Relaxed structures from a DFT study of CHOH adsorbed on Ru(0001) precovered with 5.9 CO per nm²

They can include metastable forms and reference structures, such as a clean host or a free molecule. Learned potentials proposed many of the starting structures, and made any amorphous part.

A slab (C7H2O7Ru64), relaxed in rev-vdW-DF2 with the first 32 atoms held:
80
Lattice="10.8425 0 0 -5.4212 9.3898 0 0 0 22.5" pbc="T T F"
Ru 0 1.565 6
Ru 2.711 1.565 6
Ru 5.421 1.565 6
Ru 8.132 1.565 6
Ru -1.355 3.912 6
Ru 1.355 3.912 6
Ru 4.066 3.912 6
Ru 6.777 3.912 6
Ru -2.711 6.26 6
Ru 0 6.26 6
Ru 2.711 6.26 6
Ru 5.421 6.26 6
Ru -4.066 8.607 6
Ru -1.355 8.607 6
Ru 1.355 8.607 6
Ru 4.066 8.607 6
Ru 1.355 0.783 8.138
Ru 4.066 0.783 8.138
Ru 6.777 0.783 8.138
Ru 9.487 0.783 8.138
Ru 0 3.13 8.138
Ru 2.711 3.13 8.138
Ru 5.421 3.13 8.138
Ru 8.132 3.13 8.138
Ru -1.355 5.477 8.138
Ru 1.355 5.477 8.138
Ru 4.066 5.477 8.138
Ru 6.777 5.477 8.138
Ru -2.711 7.825 8.138
Ru 0 7.825 8.138
Ru 2.711 7.825 8.138
Ru 5.421 7.825 8.138
Ru 5.425 6.24 10.246
Ru -0.009 6.26 10.243
Ru -4.059 8.613 10.245
Ru 0.011 1.561 10.283
Ru 2.722 1.557 10.267
Ru 5.419 1.562 10.254
Ru 8.14 1.572 10.268
Ru -1.343 3.925 10.269
Ru 1.364 3.903 10.255
Ru 4.067 3.924 10.257
Ru 6.793 3.907 10.259
Ru -2.711 6.245 10.261
Ru 2.736 6.271 10.257
Ru -1.337 8.611 10.264
Ru 1.361 8.588 10.262
Ru 4.061 8.605 10.264
Ru 4.042 0.784 12.322
Ru 9.472 0.757 12.335
Ru 2.721 3.124 12.306
Ru 4.066 5.476 12.31
Ru 6.764 5.478 12.307
Ru -0.004 7.8 12.315
Ru 2.7 7.817 12.314
Ru 1.362 0.815 12.407
Ru 6.765 0.752 12.435
Ru 8.08 3.116 12.357
Ru 5.404 3.156 12.437
Ru -1.35 5.479 12.39
Ru 1.383 5.497 12.428
Ru -2.688 7.835 12.422
Ru 5.401 7.789 12.419
Ru 0.036 3.119 12.458
C -1.358 3.92 13.768
C 0.482 1.747 13.995
C 6.848 0.564 14.312
C 5.248 3.352 14.313
C 1.49 5.527 14.32
C 5.209 7.587 14.294
C -2.469 7.881 14.306
O 10.122 1.097 14.457
H 1.06 2.113 14.862
O -1.634 3.773 14.938
H 9.6 1.753 14.984
O 5.096 7.463 15.438
O 6.934 0.473 15.464
O 5.161 3.464 15.462
O 1.549 5.525 15.475
O -2.339 7.913 15.455

A slab (C7H2O7Ru64), relaxed in rev-vdW-DF2 with the first 32 atoms held:
80
Lattice="10.8425 0 0 -5.4212 9.3898 0 0 0 22.5" pbc="T T F"
Ru 0 1.565 6
Ru 2.711 1.565 6
Ru 5.421 1.565 6
Ru 8.132 1.565 6
Ru -1.355 3.912 6
Ru 1.355 3.912 6
Ru 4.066 3.912 6
Ru 6.777 3.912 6
Ru -2.711 6.26 6
Ru 0 6.26 6
Ru 2.711 6.26 6
Ru 5.421 6.26 6
Ru -4.066 8.607 6
Ru -1.355 8.607 6
Ru 1.355 8.607 6
Ru 4.066 8.607 6
Ru 1.355 0.783 8.138
Ru 4.066 0.783 8.138
Ru 6.777 0.783 8.138
Ru 9.487 0.783 8.138
Ru 0 3.13 8.138
Ru 2.711 3.13 8.138
Ru 5.421 3.13 8.138
Ru 8.132 3.13 8.138
Ru -1.355 5.477 8.138
Ru 1.355 5.477 8.138
Ru 4.066 5.477 8.138
Ru 6.777 5.477 8.138
Ru -2.711 7.825 8.138
Ru 0 7.825 8.138
Ru 2.711 7.825 8.138
Ru 5.421 7.825 8.138
Ru 5.431 1.572 10.243
Ru -4.047 8.617 10.239
Ru -1.331 8.602 10.246
Ru 0.02 1.566 10.285
Ru 2.711 1.561 10.259
Ru 8.147 1.569 10.272
Ru -1.34 3.932 10.267
Ru 1.368 3.911 10.255
Ru 4.077 3.916 10.271
Ru 6.787 3.906 10.286
Ru -2.704 6.246 10.254
Ru -0.002 6.262 10.253
Ru 2.736 6.276 10.251
Ru 5.429 6.251 10.254
Ru 1.358 8.59 10.259
Ru 4.063 8.604 10.267
Ru 9.485 0.763 12.335
Ru 2.735 3.157 12.309
Ru 5.437 3.168 12.319
Ru 4.083 5.451 12.316
Ru 6.747 5.455 12.316
Ru 0.01 7.815 12.32
Ru 2.694 7.828 12.314
Ru 1.335 0.823 12.396
Ru 4.061 0.811 12.414
Ru 6.787 0.781 12.44
Ru 8.089 3.127 12.361
Ru -1.344 5.488 12.39
Ru 1.391 5.508 12.432
Ru -2.69 7.805 12.405
Ru 5.407 7.802 12.413
Ru 0.041 3.12 12.46
C -1.335 3.935 13.776
C 0.489 1.754 14.002
C 6.988 0.743 14.315
C 3.85 1.121 14.271
C 1.484 5.557 14.325
C -2.572 7.545 14.282
C 5.106 7.597 14.275
O 10.132 1.109 14.466
H 1.078 2.109 14.866
H 9.613 1.758 15.005
O -1.594 3.804 14.95
O 3.726 1.31 15.407
O -2.509 7.406 15.428
O 4.924 7.473 15.41
O 7.15 0.739 15.463
O 1.531 5.573 15.48

A slab (C7H2O7Ru64), relaxed in rev-vdW-DF2 with the first 32 atoms held:
80
Lattice="10.8425 0 0 -5.4212 9.3898 0 0 0 22.5" pbc="T T F"
Ru 0 1.565 6
Ru 2.711 1.565 6
Ru 5.421 1.565 6
Ru 8.132 1.565 6
Ru -1.355 3.912 6
Ru 1.355 3.912 6
Ru 4.066 3.912 6
Ru 6.777 3.912 6
Ru -2.711 6.26 6
Ru 0 6.26 6
Ru 2.711 6.26 6
Ru 5.421 6.26 6
Ru -4.066 8.607 6
Ru -1.355 8.607 6
Ru 1.355 8.607 6
Ru 4.066 8.607 6
Ru 1.355 0.783 8.138
Ru 4.066 0.783 8.138
Ru 6.777 0.783 8.138
Ru 9.487 0.783 8.138
Ru 0 3.13 8.138
Ru 2.711 3.13 8.138
Ru 5.421 3.13 8.138
Ru 8.132 3.13 8.138
Ru -1.355 5.477 8.138
Ru 1.355 5.477 8.138
Ru 4.066 5.477 8.138
Ru 6.777 5.477 8.138
Ru -2.711 7.825 8.138
Ru 0 7.825 8.138
Ru 2.711 7.825 8.138
Ru 5.421 7.825 8.138
Ru 5.431 1.572 10.243
Ru -4.047 8.617 10.239
Ru -1.331 8.602 10.246
Ru 0.02 1.565 10.285
Ru 2.711 1.562 10.259
Ru 8.148 1.569 10.272
Ru -1.339 3.931 10.266
Ru 1.368 3.91 10.255
Ru 4.078 3.916 10.271
Ru 6.787 3.906 10.286
Ru -2.705 6.247 10.254
Ru -0.002 6.263 10.252
Ru 2.736 6.276 10.251
Ru 5.429 6.251 10.254
Ru 1.358 8.59 10.259
Ru 4.063 8.604 10.266
Ru 9.485 0.762 12.335
Ru 2.736 3.157 12.309
Ru 5.437 3.167 12.319
Ru 4.084 5.452 12.316
Ru 6.748 5.455 12.316
Ru 0.012 7.815 12.32
Ru 2.696 7.827 12.315
Ru 1.336 0.822 12.396
Ru 4.061 0.812 12.414
Ru 6.787 0.781 12.44
Ru 8.089 3.127 12.361
Ru -1.343 5.486 12.39
Ru 1.391 5.508 12.431
Ru -2.687 7.804 12.405
Ru 5.409 7.802 12.413
Ru 0.041 3.119 12.46
C -1.333 3.936 13.778
C 0.489 1.754 14.002
C 6.985 0.738 14.315
C 3.845 1.113 14.272
C 1.483 5.551 14.325
C -2.518 7.521 14.275
C 5.163 7.607 14.284
O 10.131 1.109 14.466
H 1.078 2.108 14.867
H 9.613 1.758 15.005
O -1.592 3.804 14.951
O 3.719 1.297 15.409
O -2.425 7.372 15.419
O 5.015 7.487 15.424
O 7.143 0.731 15.463
O 1.529 5.563 15.48

A slab (C7H2O7Ru64), relaxed in rev-vdW-DF2 with the first 32 atoms held:
80
Lattice="10.8425 0 0 -5.4212 9.3898 0 0 0 22.5" pbc="T T F"
Ru 0 1.565 6
Ru 2.711 1.565 6
Ru 5.421 1.565 6
Ru 8.132 1.565 6
Ru -1.355 3.912 6
Ru 1.355 3.912 6
Ru 4.066 3.912 6
Ru 6.777 3.912 6
Ru -2.711 6.26 6
Ru 0 6.26 6
Ru 2.711 6.26 6
Ru 5.421 6.26 6
Ru -4.066 8.607 6
Ru -1.355 8.607 6
Ru 1.355 8.607 6
Ru 4.066 8.607 6
Ru 1.355 0.783 8.138
Ru 4.066 0.783 8.138
Ru 6.777 0.783 8.138
Ru 9.487 0.783 8.138
Ru 0 3.13 8.138
Ru 2.711 3.13 8.138
Ru 5.421 3.13 8.138
Ru 8.132 3.13 8.138
Ru -1.355 5.477 8.138
Ru 1.355 5.477 8.138
Ru 4.066 5.477 8.138
Ru 6.777 5.477 8.138
Ru -2.711 7.825 8.138
Ru 0 7.825 8.138
Ru 2.711 7.825 8.138
Ru 5.421 7.825 8.138
Ru 2.73 1.572 10.246
Ru -0.01 6.262 10.241
Ru 2.726 6.259 10.246
Ru -4.074 8.608 10.25
Ru 8.134 1.537 10.251
Ru 0 1.564 10.255
Ru 5.426 1.557 10.259
Ru -1.337 3.915 10.257
Ru 1.363 3.89 10.253
Ru 4.059 3.906 10.254
Ru 6.781 3.917 10.251
Ru -2.703 6.242 10.257
Ru 5.429 6.253 10.286
Ru -1.342 8.618 10.258
Ru 1.351 8.594 10.292
Ru 4.079 8.614 10.28
Ru 4.055 0.795 12.308
Ru -0.004 3.133 12.308
Ru 2.711 3.14 12.308
Ru -1.35 5.483 12.31
Ru 4.053 5.457 12.335
Ru 6.782 5.486 12.344
Ru 1.38 0.827 12.428
Ru 6.75 0.829 12.37
Ru 9.507 0.832 12.382
Ru 5.393 3.128 12.428
Ru 8.157 3.131 12.422
Ru 1.359 5.454 12.419
Ru -2.697 7.811 12.412
Ru -0.01 7.821 12.388
Ru 2.686 7.815 12.447
Ru 5.436 7.824 12.444
H 5.458 6.254 13.436
C 4.073 8.617 13.686
C 1.274 8.604 13.787
C 1.4 1.112 14.305
C 5.131 3.089 14.305
C 8.35 3.098 14.306
C 1.356 5.318 14.311
C -2.506 7.672 14.297
O 1.312 8.792 14.983
O 4.07 8.753 14.999
H 3.131 8.777 15.339
O 1.413 1.276 15.449
O -2.402 7.592 15.445
O 4.982 3.061 15.452
O 8.454 3.07 15.458
O 1.361 5.251 15.465

A slab (C7H2O7Ru64), relaxed in rev-vdW-DF2 with the first 32 atoms held:
80
Lattice="10.8425 0 0 -5.4212 9.3898 0 0 0 22.5" pbc="T T F"
Ru 0 1.565 6
Ru 2.711 1.565 6
Ru 5.421 1.565 6
Ru 8.132 1.565 6
Ru -1.355 3.912 6
Ru 1.355 3.912 6
Ru 4.066 3.912 6
Ru 6.777 3.912 6
Ru -2.711 6.26 6
Ru 0 6.26 6
Ru 2.711 6.26 6
Ru 5.421 6.26 6
Ru -4.066 8.607 6
Ru -1.355 8.607 6
Ru 1.355 8.607 6
Ru 4.066 8.607 6
Ru 1.355 0.783 8.138
Ru 4.066 0.783 8.138
Ru 6.777 0.783 8.138
Ru 9.487 0.783 8.138
Ru 0 3.13 8.138
Ru 2.711 3.13 8.138
Ru 5.421 3.13 8.138
Ru 8.132 3.13 8.138
Ru -1.355 5.477 8.138
Ru 1.355 5.477 8.138
Ru 4.066 5.477 8.138
Ru 6.777 5.477 8.138
Ru -2.711 7.825 8.138
Ru 0 7.825 8.138
Ru 2.711 7.825 8.138
Ru 5.421 7.825 8.138
Ru 5.422 6.241 10.249
Ru -0.007 6.26 10.23
Ru 2.734 6.266 10.25
Ru -4.056 8.613 10.246
Ru 0.02 1.564 10.275
Ru 2.712 1.565 10.261
Ru 5.429 1.553 10.253
Ru 8.134 1.567 10.269
Ru -1.341 3.924 10.259
Ru 1.366 3.896 10.254
Ru 4.067 3.923 10.251
Ru 6.79 3.916 10.258
Ru -2.703 6.244 10.259
Ru -1.335 8.604 10.261
Ru 1.359 8.598 10.294
Ru 4.063 8.609 10.266
Ru 4.037 0.796 12.307
Ru 9.477 0.771 12.333
Ru 2.73 3.123 12.306
Ru 8.083 3.107 12.349
Ru 4.071 5.473 12.31
Ru 6.764 5.476 12.307
Ru 1.362 0.815 12.408
Ru 6.772 0.807 12.379
Ru 5.42 3.134 12.44
Ru -1.349 5.48 12.389
Ru 1.384 5.467 12.407
Ru -2.683 7.829 12.419
Ru -0.007 7.804 12.386
Ru 2.714 7.818 12.375
Ru 5.402 7.791 12.411
Ru 0.035 3.113 12.462
C -1.358 3.925 13.774
C 1.333 8.639 13.79
C 0.47 1.738 13.997
C 5.411 3.119 14.332
C 1.504 5.336 14.299
C 5.224 7.593 14.291
C -2.433 7.84 14.3
O 10.108 1.081 14.449
H 1.042 2.099 14.87
O -1.624 3.786 14.945
H 9.576 1.728 14.976
O 1.379 8.644 14.982
O 1.572 5.242 15.448
O 5.123 7.469 15.436
O -2.298 7.856 15.448
O 5.411 3.11 15.489
